Relaxed structures from a DFT study of the gas-phase reaction HF + Si(OH)3(Si(OH)3) → SiH(OH)3 + SiF(OH)3; second reactant: a molecular model of an oxygen vacancy, surface modeled: silica

They can include metastable forms and fragments. Learned potentials proposed many of the starting structures.

A free molecule (1 F, 3 H, 3 O and 1 Si atoms, singlet), relaxed in ωB97X-D3(BJ):
8
pbc="F F F"
O 1.387 0.887 -0.067
H 1.839 0.705 -0.896
Si 0.056 0.019 0.271
O 0.327 -1.545 -0.077
H -0.44 -2.111 -0.204
O -1.289 0.47 -0.536
H -1.69 1.315 -0.314
F -0.191 0.259 1.823

The products' complex (1 F, 7 H, 6 O and 2 Si atoms, singlet), relaxed in ωB97X-D3(BJ):
16
pbc="F F F"
F 1.687 -2.242 -1.647
H -3.249 -0.036 0.097
O 1.567 -0.771 0.592
H 0.643 -0.792 0.914
Si 1.848 -0.802 -0.989
O 0.733 0.169 -1.725
H 0.714 0.168 -2.687
O 3.38 -0.368 -1.313
H 3.775 0.306 -0.752
Si -2.075 0.534 0.785
O -2.677 1.378 2.046
H -2.094 2.012 2.477
O -1.137 1.497 -0.119
H -0.5 1.099 -0.74
O -1.098 -0.723 1.28
H -1.517 -1.429 1.783

The reactants' complex (1 F, 7 H, 6 O and 2 Si atoms, singlet), relaxed in ωB97X-D3(BJ):
16
pbc="F F F"
F 2.984 0.213 -0.174
H 2.298 0.89 -0.205
O 0.982 1.771 -0.196
H 1.026 2.732 -0.127
Si -0.536 1.075 -0.088
O -1.266 1.945 1.096
H -2.228 1.953 1.097
O -1.414 1.287 -1.458
H -1.371 0.55 -2.08
Si -0.227 -1.212 0.232
O 1.203 -1.645 0.884
H 1.996 -1.176 0.573
O -1.383 -1.885 1.185
H -1.108 -2.12 2.078
O -0.475 -1.716 -1.318
H -0.479 -2.662 -1.499
